Relaxed structures from a DFT study of an adlayer of atomic H on Si-terminated MnP-type RhSi(011) (axes b < a < c)

They can include metastable forms and reference structures, such as a clean host or a free molecule. Learned potentials proposed many of the starting structures, and made any amorphous part.

A slab (H20Rh48Si48), relaxed in rev-vdW-DF2 with the first 48 atoms held:
116
Lattice="13.2151 0 0 -5.5688 11.9845 0 0 0 22.5" pbc="T T F"
Si 12.645 1.027 6
Si 5.431 1.414 6
Si 7.949 4.023 6
Si 0.735 4.41 6
Si 3.253 7.019 6
Si 9.255 7.406 6
Si -1.443 10.016 6
Si 4.559 10.403 6
Rh 10.353 0.718 6.726
Rh 1.421 2.201 6.726
Rh 5.657 3.714 6.726
Rh 9.94 5.197 6.726
Rh 0.961 6.71 6.726
Rh 5.244 8.194 6.726
Rh -3.735 9.707 6.726
Rh 0.548 11.19 6.726
Rh 3.475 0.243 6.992
Rh 7.711 1.756 6.992
Rh -1.221 3.239 6.992
Rh 3.015 4.752 6.992
Rh 7.298 6.235 6.992
Rh -1.681 7.748 6.992
Rh 2.602 9.231 6.992
Rh 6.838 10.744 6.992
Si 3.701 2.543 7.718
Si 9.702 2.93 7.718
Si -0.995 5.539 7.718
Si 5.006 5.926 7.718
Si 7.524 8.535 7.718
Si 0.31 8.922 7.718
Si 2.828 11.531 7.718
Si -4.386 11.918 7.718
Si 0.161 2.173 8.795
Si 6.162 2.559 8.795
Si 8.68 5.169 8.795
Si 1.466 5.556 8.795
Si 3.984 8.165 8.795
Si -3.23 8.552 8.795
Si -0.712 11.161 8.795
Si 5.289 11.548 8.795
Rh 6.848 0.35 9.521
Rh 11.084 1.863 9.521
Rh 2.152 3.346 9.521
Rh 6.388 4.859 9.521
Rh -2.544 6.343 9.521
Rh 1.692 7.856 9.521
Rh 5.975 9.339 9.521
Rh -3.004 10.852 9.521
Rh 8.427 2.909 9.722
Rh 3.731 5.905 9.722
Rh -0.965 8.902 9.722
Rh 7.554 11.898 9.722
Rh 4.231 1.399 9.78
Rh -0.465 4.395 9.78
Rh 8.055 7.392 9.78
Rh 3.359 10.388 9.78
Si 9.122 0.732 10.419
Si 4.426 3.728 10.419
Si -0.271 6.724 10.419
Si 8.249 9.72 10.419
Si 1.931 1.061 10.452
Si 10.45 4.057 10.452
Si 5.754 7.053 10.452
Si 1.058 10.05 10.452
Si 11.591 0.72 11.644
Si 6.895 3.716 11.643
Si 2.199 6.712 11.643
Si -2.497 9.708 11.643
Si 5.621 0.302 11.679
Si 0.925 3.298 11.678
Si 9.444 6.294 11.679
Si 4.748 9.29 11.679
Rh 7.617 1.509 12.212
Rh 2.921 4.505 12.211
Rh -1.775 7.501 12.212
Rh 6.744 10.497 12.212
Rh 3.314 0 12.284
Rh -1.382 2.997 12.284
Rh 7.137 5.992 12.283
Rh 2.441 8.989 12.284
Rh 0.664 1.03 12.38
Rh 4.913 2.472 12.392
Rh 9.184 4.026 12.38
Rh 0.217 5.468 12.392
Rh 4.487 7.021 12.38
Rh 8.736 8.464 12.392
Rh -0.209 10.018 12.38
Rh 4.04 11.46 12.392
Si 9.853 1.832 13.248
Si 5.156 4.828 13.248
Si 0.461 7.824 13.248
Si -4.236 10.821 13.248
Si 2.674 2.194 13.277
Si -2.022 5.191 13.277
Si 6.497 8.186 13.277
Si 1.801 11.183 13.277
H 7.439 1.657 13.781
H -1.053 2.801 13.824
H 2.742 4.654 13.78
H 7.467 5.795 13.824
H -1.954 7.649 13.781
H 2.771 8.793 13.824
H 6.564 10.645 13.781
H -1.924 11.787 13.823
H 5.149 2.648 13.962
H 0.451 5.64 13.963
H 8.972 8.642 13.962
H 4.276 11.636 13.962
H 9.935 1.796 14.743
H 2.413 2.328 14.747
H 5.239 4.793 14.743
H -2.284 5.325 14.747
H 0.544 7.787 14.743
H 6.236 8.32 14.747
H -4.153 10.786 14.744
H 1.539 11.317 14.747

A slab (H20Rh48Si48), relaxed in rev-vdW-DF2 with the first 48 atoms held:
116
Lattice="13.2151 0 0 -5.5688 11.9845 0 0 0 22.5" pbc="T T F"
Si 12.645 1.027 6
Si 5.431 1.414 6
Si 7.949 4.023 6
Si 0.735 4.41 6
Si 3.253 7.019 6
Si 9.255 7.406 6
Si -1.443 10.016 6
Si 4.559 10.403 6
Rh 10.353 0.718 6.726
Rh 1.421 2.201 6.726
Rh 5.657 3.714 6.726
Rh 9.94 5.197 6.726
Rh 0.961 6.71 6.726
Rh 5.244 8.194 6.726
Rh -3.735 9.707 6.726
Rh 0.548 11.19 6.726
Rh 3.475 0.243 6.992
Rh 7.711 1.756 6.992
Rh -1.221 3.239 6.992
Rh 3.015 4.752 6.992
Rh 7.298 6.235 6.992
Rh -1.681 7.748 6.992
Rh 2.602 9.231 6.992
Rh 6.838 10.744 6.992
Si 3.701 2.543 7.718
Si 9.702 2.93 7.718
Si -0.995 5.539 7.718
Si 5.006 5.926 7.718
Si 7.524 8.535 7.718
Si 0.31 8.922 7.718
Si 2.828 11.531 7.718
Si -4.386 11.918 7.718
Si 0.161 2.173 8.795
Si 6.162 2.559 8.795
Si 8.68 5.169 8.795
Si 1.466 5.556 8.795
Si 3.984 8.165 8.795
Si -3.23 8.552 8.795
Si -0.712 11.161 8.795
Si 5.289 11.548 8.795
Rh 6.848 0.35 9.521
Rh 11.084 1.863 9.521
Rh 2.152 3.346 9.521
Rh 6.388 4.859 9.521
Rh -2.544 6.343 9.521
Rh 1.692 7.856 9.521
Rh 5.975 9.339 9.521
Rh -3.004 10.852 9.521
Rh 4.223 1.382 9.723
Rh 8.042 7.367 9.722
Rh -0.97 8.902 9.721
Rh 3.335 10.361 9.73
Rh 8.447 2.932 9.782
Rh -0.458 4.397 9.767
Rh 3.745 5.918 9.772
Rh 7.567 11.916 9.78
Si 1.952 1.087 10.415
Si 10.484 4.075 10.437
Si -0.277 6.726 10.414
Si 5.772 7.082 10.422
Si 8.235 9.688 10.447
Si 1.046 10.065 10.438
Si 9.108 0.694 10.457
Si 4.408 3.697 10.461
Si 9.421 6.311 11.643
Si 4.712 9.306 11.647
Si 5.619 0.346 11.659
Si 11.556 0.733 11.686
Si 0.902 3.305 11.659
Si 6.872 3.731 11.677
Si 2.179 6.69 11.654
Si -2.513 9.73 11.659
Rh 3.313 0.049 12.206
Rh 7.119 6.048 12.209
Rh -1.812 7.511 12.209
Rh 2.4 9.012 12.234
Rh 7.585 1.523 12.276
Rh -1.407 3.031 12.27
Rh 2.88 4.474 12.305
Rh 6.687 10.488 12.269
Rh 0.614 0.992 12.39
Rh 4.931 2.541 12.387
Rh 9.136 4.007 12.402
Rh 0.203 5.482 12.384
Rh 4.431 6.984 12.396
Rh 8.754 8.527 12.372
Rh -0.232 10.046 12.366
Rh 4.036 11.507 12.389
Si 0.421 7.849 13.236
Si 6.476 8.21 13.242
Si 1.76 11.214 13.242
Si 9.825 1.843 13.29
Si 2.657 2.186 13.259
Si 5.14 4.85 13.288
Si -2.028 5.215 13.283
Si -4.258 10.833 13.268
H 7.262 1.709 13.821
H -1.218 2.937 13.839
H 7.338 5.945 13.776
H -2.136 7.742 13.752
H 2.644 8.934 13.795
H 6.371 10.711 13.809
H -1.941 11.812 13.754
H 0.678 1.333 13.949
H 2.712 4.636 13.867
H 0.484 5.641 13.949
H 9.196 4.287 13.972
H 4.461 7.243 13.974
H 0.513 7.824 14.731
H 6.403 8.268 14.737
H -4.033 10.659 14.74
H 1.577 11.262 14.732
H 10.025 1.647 14.763
H 2.606 2.233 14.755
H 5.387 4.663 14.754
H -2.196 5.372 14.759

A slab (H20Rh48Si48), relaxed in rev-vdW-DF2 with the first 48 atoms held:
116
Lattice="13.2151 0 0 -5.5688 11.9845 0 0 0 22.5" pbc="T T F"
Si 12.645 1.027 6
Si 5.431 1.414 6
Si 7.949 4.023 6
Si 0.735 4.41 6
Si 3.253 7.019 6
Si 9.255 7.406 6
Si -1.443 10.016 6
Si 4.559 10.403 6
Rh 10.353 0.718 6.726
Rh 1.421 2.201 6.726
Rh 5.657 3.714 6.726
Rh 9.94 5.197 6.726
Rh 0.961 6.71 6.726
Rh 5.244 8.194 6.726
Rh -3.735 9.707 6.726
Rh 0.548 11.19 6.726
Rh 3.475 0.243 6.992
Rh 7.711 1.756 6.992
Rh -1.221 3.239 6.992
Rh 3.015 4.752 6.992
Rh 7.298 6.235 6.992
Rh -1.681 7.748 6.992
Rh 2.602 9.231 6.992
Rh 6.838 10.744 6.992
Si 3.701 2.543 7.718
Si 9.702 2.93 7.718
Si -0.995 5.539 7.718
Si 5.006 5.926 7.718
Si 7.524 8.535 7.718
Si 0.31 8.922 7.718
Si 2.828 11.531 7.718
Si -4.386 11.918 7.718
Si 0.161 2.173 8.795
Si 6.162 2.559 8.795
Si 8.68 5.169 8.795
Si 1.466 5.556 8.795
Si 3.984 8.165 8.795
Si -3.23 8.552 8.795
Si -0.712 11.161 8.795
Si 5.289 11.548 8.795
Rh 6.848 0.35 9.521
Rh 11.084 1.863 9.521
Rh 2.152 3.346 9.521
Rh 6.388 4.859 9.521
Rh -2.544 6.343 9.521
Rh 1.692 7.856 9.521
Rh 5.975 9.339 9.521
Rh -3.004 10.852 9.521
Rh 8.424 2.896 9.73
Rh -0.487 4.371 9.73
Rh 8.046 7.37 9.722
Rh 3.347 10.365 9.72
Rh 4.236 1.403 9.765
Rh 3.742 5.935 9.771
Rh -0.948 8.923 9.783
Rh 7.573 11.918 9.783
Si 9.117 0.698 10.441
Si 1.962 1.08 10.441
Si 4.411 3.734 10.427
Si 10.434 4.072 10.442
Si 5.782 7.079 10.411
Si 1.08 10.075 10.417
Si -0.288 6.687 10.456
Si 8.237 9.687 10.454
Si 6.877 3.707 11.643
Si 4.729 9.317 11.64
Si 5.586 0.309 11.651
Si 11.573 0.727 11.671
Si 0.901 3.317 11.652
Si 9.436 6.329 11.66
Si 2.158 6.72 11.676
Si -2.525 9.733 11.687
Rh 7.591 1.495 12.238
Rh -1.405 3.047 12.23
Rh 7.124 6.018 12.21
Rh 2.423 9.036 12.21
Rh 3.287 0.042 12.276
Rh 2.874 4.504 12.255
Rh -1.816 7.516 12.278
Rh 6.691 10.486 12.283
Rh 0.61 1 12.403
Rh 4.904 2.484 12.386
Rh 9.155 4.04 12.377
Rh 0.216 5.524 12.391
Rh 4.435 7.001 12.371
Rh 8.741 8.523 12.38
Rh -0.253 9.992 12.399
Rh 4.054 11.518 12.374
Si 9.847 1.853 13.236
Si -2.065 5.229 13.246
Si 6.478 8.189 13.242
Si 1.788 11.198 13.244
Si 2.664 2.216 13.293
Si 5.124 4.85 13.265
Si 0.432 7.841 13.283
Si -4.269 10.828 13.292
H 7.418 1.688 13.8
H -1.169 2.951 13.793
H 2.579 4.715 13.802
H 7.465 5.83 13.754
H -2.144 7.712 13.82
H 2.636 8.929 13.779
H 6.365 10.701 13.822
H -2.104 11.924 13.845
H 4.527 7.357 13.925
H 0.665 1.281 13.973
H 5.152 2.619 13.957
H -0.214 10.297 13.967
H 9.992 1.711 14.724
H 5.318 4.772 14.745
H -2.252 5.275 14.735
H 6.423 8.245 14.739
H 1.727 11.28 14.739
H 2.497 2.347 14.771
H 0.666 7.657 14.752
H -4.069 10.638 14.765

A slab (H20Rh48Si48), relaxed in rev-vdW-DF2 with the first 48 atoms held:
116
Lattice="13.2151 0 0 -5.5688 11.9845 0 0 0 22.5" pbc="T T F"
Si 12.645 1.027 6
Si 5.431 1.414 6
Si 7.949 4.023 6
Si 0.735 4.41 6
Si 3.253 7.019 6
Si 9.255 7.406 6
Si -1.443 10.016 6
Si 4.559 10.403 6
Rh 10.353 0.718 6.726
Rh 1.421 2.201 6.726
Rh 5.657 3.714 6.726
Rh 9.94 5.197 6.726
Rh 0.961 6.71 6.726
Rh 5.244 8.194 6.726
Rh -3.735 9.707 6.726
Rh 0.548 11.19 6.726
Rh 3.475 0.243 6.992
Rh 7.711 1.756 6.992
Rh -1.221 3.239 6.992
Rh 3.015 4.752 6.992
Rh 7.298 6.235 6.992
Rh -1.681 7.748 6.992
Rh 2.602 9.231 6.992
Rh 6.838 10.744 6.992
Si 3.701 2.543 7.718
Si 9.702 2.93 7.718
Si -0.995 5.539 7.718
Si 5.006 5.926 7.718
Si 7.524 8.535 7.718
Si 0.31 8.922 7.718
Si 2.828 11.531 7.718
Si -4.386 11.918 7.718
Si 0.161 2.173 8.795
Si 6.162 2.559 8.795
Si 8.68 5.169 8.795
Si 1.466 5.556 8.795
Si 3.984 8.165 8.795
Si -3.23 8.552 8.795
Si -0.712 11.161 8.795
Si 5.289 11.548 8.795
Rh 6.848 0.35 9.521
Rh 11.084 1.863 9.521
Rh 2.152 3.346 9.521
Rh 6.388 4.859 9.521
Rh -2.544 6.343 9.521
Rh 1.692 7.856 9.521
Rh 5.975 9.339 9.521
Rh -3.004 10.852 9.521
Rh 8.427 2.897 9.729
Rh -0.487 4.369 9.729
Rh -0.965 8.889 9.73
Rh 3.336 10.361 9.729
Rh 4.241 1.404 9.771
Rh 3.746 5.936 9.771
Rh 8.064 7.397 9.771
Rh 7.569 11.928 9.771
Si 9.119 0.691 10.443
Si 1.965 1.081 10.426
Si 4.412 3.736 10.426
Si 10.436 4.067 10.443
Si -0.274 6.683 10.443
Si 5.788 7.074 10.426
Si 8.236 9.728 10.426
Si 1.044 10.059 10.443
Si 0.908 3.319 11.647
Si 6.887 3.72 11.647
Si 4.731 9.311 11.647
Si -2.506 9.712 11.647
Si 5.61 0.307 11.667
Si 11.566 0.723 11.667
Si 9.433 6.3 11.668
Si 2.174 6.715 11.667
Rh 7.605 1.512 12.234
Rh -1.397 3.04 12.234
Rh -1.786 7.504 12.235
Rh 2.426 9.032 12.234
Rh 3.299 0.013 12.259
Rh 2.881 4.495 12.259
Rh 7.122 6.005 12.26
Rh 6.704 10.487 12.26
Rh 0.616 1.005 12.378
Rh 4.912 2.48 12.378
Rh 9.168 4.03 12.385
Rh 0.228 5.519 12.385
Rh 4.439 6.997 12.378
Rh 8.735 8.473 12.379
Rh -0.224 10.023 12.385
Rh 4.051 11.511 12.385
Si 9.855 1.841 13.242
Si -2.046 5.219 13.242
Si 0.464 7.834 13.242
Si 1.777 11.212 13.242
Si 2.671 2.193 13.28
Si 5.123 4.844 13.28
Si 6.493 8.186 13.28
Si -4.269 10.837 13.28
H 7.427 1.695 13.798
H -1.159 2.954 13.798
H 2.588 4.699 13.807
H 7.431 5.825 13.808
H -1.965 7.675 13.799
H 2.67 8.949 13.797
H 6.41 10.694 13.807
H -1.96 11.816 13.807
H 0.68 1.344 13.936
H 5.19 2.68 13.936
H 4.501 7.332 13.937
H 9.015 8.678 13.936
H 10.003 1.7 14.73
H -2.237 5.294 14.73
H 0.611 7.694 14.73
H 1.585 11.286 14.73
H 2.525 2.312 14.763
H 5.293 4.762 14.763
H 6.347 8.305 14.763
H -4.099 10.755 14.763

A slab (H24Rh48Si48), relaxed in rev-vdW-DF2 with the first 48 atoms held:
120
Lattice="13.2151 0 0 -5.5688 11.9845 0 0 0 22.5" pbc="T T F"
Si 12.645 1.027 6
Si 5.431 1.414 6
Si 7.949 4.023 6
Si 0.735 4.41 6
Si 3.253 7.019 6
Si 9.255 7.406 6
Si -1.443 10.016 6
Si 4.559 10.403 6
Rh 10.353 0.718 6.726
Rh 1.421 2.201 6.726
Rh 5.657 3.714 6.726
Rh 9.94 5.197 6.726
Rh 0.961 6.71 6.726
Rh 5.244 8.194 6.726
Rh -3.735 9.707 6.726
Rh 0.548 11.19 6.726
Rh 3.475 0.243 6.992
Rh 7.711 1.756 6.992
Rh -1.221 3.239 6.992
Rh 3.015 4.752 6.992
Rh 7.298 6.235 6.992
Rh -1.681 7.748 6.992
Rh 2.602 9.231 6.992
Rh 6.838 10.744 6.992
Si 3.701 2.543 7.718
Si 9.702 2.93 7.718
Si -0.995 5.539 7.718
Si 5.006 5.926 7.718
Si 7.524 8.535 7.718
Si 0.31 8.922 7.718
Si 2.828 11.531 7.718
Si -4.386 11.918 7.718
Si 0.161 2.173 8.795
Si 6.162 2.559 8.795
Si 8.68 5.169 8.795
Si 1.466 5.556 8.795
Si 3.984 8.165 8.795
Si -3.23 8.552 8.795
Si -0.712 11.161 8.795
Si 5.289 11.548 8.795
Rh 6.848 0.35 9.521
Rh 11.084 1.863 9.521
Rh 2.152 3.346 9.521
Rh 6.388 4.859 9.521
Rh -2.544 6.343 9.521
Rh 1.692 7.856 9.521
Rh 5.975 9.339 9.521
Rh -3.004 10.852 9.521
Rh 4.232 1.391 9.76
Rh 8.434 2.926 9.76
Rh -0.464 4.387 9.76
Rh 3.738 5.922 9.76
Rh 8.055 7.383 9.761
Rh -0.958 8.918 9.761
Rh 3.359 10.379 9.76
Rh 7.561 11.914 9.76
Si 9.102 0.728 10.43
Si 1.957 1.07 10.431
Si 4.405 3.724 10.43
Si 10.476 4.066 10.43
Si -0.29 6.72 10.43
Si 5.78 7.063 10.43
Si 8.228 9.716 10.431
Si 1.085 10.058 10.431
Si 5.572 0.262 11.657
Si 11.541 0.67 11.657
Si 0.876 3.259 11.656
Si 6.845 3.665 11.657
Si 9.396 6.254 11.658
Si 2.148 6.662 11.658
Si 4.7 9.25 11.659
Si -2.547 9.659 11.658
Rh 7.563 1.442 12.265
Rh 11.774 2.973 12.265
Rh 2.866 4.438 12.265
Rh 7.077 5.968 12.263
Rh -1.829 7.436 12.264
Rh 2.381 8.964 12.266
Rh 6.691 10.432 12.266
Rh -2.315 11.96 12.266
Rh 0.587 0.959 12.377
Rh 4.88 2.432 12.377
Rh 9.105 3.953 12.376
Rh 0.184 5.429 12.377
Rh 4.408 6.949 12.376
Rh 8.704 8.425 12.377
Rh -0.287 9.946 12.377
Rh 4.008 11.421 12.377
Si 9.791 1.8 13.288
Si 2.64 2.148 13.289
Si 5.094 4.796 13.288
Si -2.057 5.144 13.288
Si 0.399 7.792 13.289
Si 6.462 8.139 13.288
Si -4.296 10.789 13.29
Si 1.767 11.135 13.289
H 7.412 1.624 13.828
H -1.214 2.91 13.828
H 2.718 4.619 13.828
H 7.3 5.903 13.826
H -1.981 7.612 13.827
H 2.605 8.905 13.83
H 6.542 10.614 13.83
H -2.089 11.901 13.829
H 0.594 1.277 13.943
H 5.162 2.566 13.943
H 9.109 4.265 13.943
H 0.466 5.566 13.944
H 4.414 7.261 13.943
H 8.987 8.564 13.943
H -0.28 10.265 13.942
H 4.292 11.555 13.943
H 9.965 1.705 14.768
H 2.48 2.266 14.769
H 5.269 4.702 14.767
H -2.217 5.263 14.768
H 0.571 7.698 14.77
H 6.302 8.256 14.769
H -4.121 10.692 14.77
H 1.606 11.254 14.769

A slab (H24Rh48Si48), relaxed in rev-vdW-DF2 with the first 48 atoms held:
120
Lattice="13.2151 0 0 -5.5688 11.9845 0 0 0 22.5" pbc="T T F"
Si 12.645 1.027 6
Si 5.431 1.414 6
Si 7.949 4.023 6
Si 0.735 4.41 6
Si 3.253 7.019 6
Si 9.255 7.406 6
Si -1.443 10.016 6
Si 4.559 10.403 6
Rh 10.353 0.718 6.726
Rh 1.421 2.201 6.726
Rh 5.657 3.714 6.726
Rh 9.94 5.197 6.726
Rh 0.961 6.71 6.726
Rh 5.244 8.194 6.726
Rh -3.735 9.707 6.726
Rh 0.548 11.19 6.726
Rh 3.475 0.243 6.992
Rh 7.711 1.756 6.992
Rh -1.221 3.239 6.992
Rh 3.015 4.752 6.992
Rh 7.298 6.235 6.992
Rh -1.681 7.748 6.992
Rh 2.602 9.231 6.992
Rh 6.838 10.744 6.992
Si 3.701 2.543 7.718
Si 9.702 2.93 7.718
Si -0.995 5.539 7.718
Si 5.006 5.926 7.718
Si 7.524 8.535 7.718
Si 0.31 8.922 7.718
Si 2.828 11.531 7.718
Si -4.386 11.918 7.718
Si 0.161 2.173 8.795
Si 6.162 2.559 8.795
Si 8.68 5.169 8.795
Si 1.466 5.556 8.795
Si 3.984 8.165 8.795
Si -3.23 8.552 8.795
Si -0.712 11.161 8.795
Si 5.289 11.548 8.795
Rh 6.848 0.35 9.521
Rh 11.084 1.863 9.521
Rh 2.152 3.346 9.521
Rh 6.388 4.859 9.521
Rh -2.544 6.343 9.521
Rh 1.692 7.856 9.521
Rh 5.975 9.339 9.521
Rh -3.004 10.852 9.521
Rh 7.55 11.892 9.722
Rh 4.222 1.385 9.782
Rh 8.433 2.926 9.76
Rh -0.459 4.393 9.768
Rh 3.743 5.925 9.763
Rh 8.059 7.384 9.762
Rh -0.955 8.928 9.775
Rh 3.355 10.382 9.763
Si 9.105 0.732 10.434
Si 4.413 3.719 10.443
Si 10.474 4.071 10.422
Si -0.294 6.729 10.43
Si 5.784 7.063 10.429
Si 8.242 9.715 10.412
Si 1.931 1.048 10.46
Si 1.074 10.069 10.455
Si 5.594 0.281 11.643
Si 11.565 0.688 11.645
Si 2.16 6.688 11.649
Si -2.536 9.664 11.618
Si 0.915 3.278 11.665
Si 6.845 3.673 11.667
Si 9.416 6.255 11.659
Si 4.697 9.259 11.651
Rh 11.814 2.974 12.242
Rh 6.709 10.454 12.208
Rh 7.579 1.462 12.271
Rh 2.892 4.484 12.261
Rh 7.093 5.979 12.264
Rh -1.823 7.432 12.285
Rh 2.386 8.982 12.277
Rh 0.644 1.004 12.376
Rh 4.875 2.437 12.411
Rh 9.121 3.955 12.376
Rh 0.197 5.435 12.373
Rh 4.424 6.97 12.384
Rh 8.719 8.434 12.373
Rh 4.022 11.432 12.384
Rh -2.303 11.971 12.41
Rh -0.27 9.942 12.477
Si 9.823 1.817 13.281
Si 2.619 2.225 13.305
Si 5.114 4.815 13.294
Si -2.039 5.132 13.288
Si 0.429 7.774 13.319
Si 6.479 8.154 13.277
Si -4.31 10.766 13.265
Si 1.798 11.175 13.306
H -1.324 10.902 13.45
H 7.42 1.629 13.835
H -1.07 2.776 13.783
H 2.735 4.674 13.823
H 7.316 5.902 13.827
H -2.006 7.546 13.85
H 2.607 8.901 13.841
H 6.516 10.631 13.771
H 9.108 4.25 13.946
H 0.493 5.508 13.937
H 9.001 8.562 13.942
H 3.361 0.281 13.96
H 5.119 2.525 13.991
H 4.415 7.256 13.956
H 4.258 11.533 13.961
H -0.297 9.672 14.069
H 10.013 1.712 14.758
H 2.305 2.365 14.763
H 5.288 4.714 14.774
H -2.185 5.222 14.772
H 0.65 7.608 14.786
H 6.317 8.305 14.754
H -4.243 10.726 14.763
H 1.598 11.284 14.783

A slab (H24Rh48Si48), relaxed in rev-vdW-DF2 with the first 48 atoms held:
120
Lattice="13.2151 0 0 -5.5688 11.9845 0 0 0 22.5" pbc="T T F"
Si 12.645 1.027 6
Si 5.431 1.414 6
Si 7.949 4.023 6
Si 0.735 4.41 6
Si 3.253 7.019 6
Si 9.255 7.406 6
Si -1.443 10.016 6
Si 4.559 10.403 6
Rh 10.353 0.718 6.726
Rh 1.421 2.201 6.726
Rh 5.657 3.714 6.726
Rh 9.94 5.197 6.726
Rh 0.961 6.71 6.726
Rh 5.244 8.194 6.726
Rh -3.735 9.707 6.726
Rh 0.548 11.19 6.726
Rh 3.475 0.243 6.992
Rh 7.711 1.756 6.992
Rh -1.221 3.239 6.992
Rh 3.015 4.752 6.992
Rh 7.298 6.235 6.992
Rh -1.681 7.748 6.992
Rh 2.602 9.231 6.992
Rh 6.838 10.744 6.992
Si 3.701 2.543 7.718
Si 9.702 2.93 7.718
Si -0.995 5.539 7.718
Si 5.006 5.926 7.718
Si 7.524 8.535 7.718
Si 0.31 8.922 7.718
Si 2.828 11.531 7.718
Si -4.386 11.918 7.718
Si 0.161 2.173 8.795
Si 6.162 2.559 8.795
Si 8.68 5.169 8.795
Si 1.466 5.556 8.795
Si 3.984 8.165 8.795
Si -3.23 8.552 8.795
Si -0.712 11.161 8.795
Si 5.289 11.548 8.795
Rh 6.848 0.35 9.521
Rh 11.084 1.863 9.521
Rh 2.152 3.346 9.521
Rh 6.388 4.859 9.521
Rh -2.544 6.343 9.521
Rh 1.692 7.856 9.521
Rh 5.975 9.339 9.521
Rh -3.004 10.852 9.521
Rh 7.55 11.893 9.719
Rh 4.225 1.391 9.77
Rh 8.437 2.929 9.767
Rh -0.455 4.399 9.778
Rh 3.745 5.924 9.764
Rh 8.06 7.384 9.76
Rh -0.958 8.916 9.805
Rh 3.357 10.381 9.764
Si 9.103 0.732 10.432
Si 4.414 3.721 10.439
Si 10.479 4.073 10.424
Si 5.788 7.061 10.432
Si 8.239 9.713 10.408
Si 1.93 1.058 10.455
Si -0.302 6.726 10.451
Si 1.075 10.064 10.457
Si 11.565 0.687 11.639
Si 9.424 6.264 11.645
Si 2.179 6.679 11.628
Si -2.54 9.685 11.609
Si 5.586 0.272 11.66
Si 0.921 3.283 11.676
Si 6.858 3.675 11.671
Si 4.71 9.255 11.65
Rh 11.82 2.965 12.245
Rh 6.718 10.454 12.208
Rh 7.576 1.451 12.281
Rh 2.895 4.476 12.267
Rh 7.101 5.981 12.268
Rh 2.399 8.984 12.295
Rh -2.3 11.964 12.295
Rh 0.636 1.006 12.371
Rh 4.883 2.437 12.399
Rh 9.136 3.967 12.386
Rh 0.196 5.45 12.4
Rh 4.43 6.964 12.389
Rh -1.832 7.45 12.385
Rh 8.725 8.439 12.371
Rh 4.034 11.431 12.376
Rh -0.266 9.96 12.472
Si -4.271 10.791 13.245
Si 9.821 1.815 13.281
Si 2.642 2.175 13.289
Si 5.12 4.81 13.295
Si -2.016 5.072 13.343
Si 0.525 7.753 13.316
Si 6.487 8.16 13.278
Si 1.821 11.168 13.325
H -1.256 8.793 13.415
H 7.421 1.643 13.841
H -1.034 2.707 13.773
H 2.738 4.612 13.836
H 7.314 5.905 13.832
H 6.549 10.637 13.772
H -2.308 7.07 13.856
H 8.984 8.558 13.945
H 2.67 8.931 13.851
H 4.305 11.543 13.947
H -2.092 11.894 13.857
H 5.117 2.527 13.977
H 9.102 4.277 13.956
H 0.473 5.504 13.974
H 4.421 7.23 13.965
H -0.171 10.486 13.975
H -4.193 10.742 14.74
H 10.014 1.71 14.758
H 2.357 2.281 14.756
H 5.303 4.7 14.772
H -2.138 5.095 14.834
H 0.624 7.695 14.804
H 6.317 8.311 14.754
H 1.697 11.284 14.81
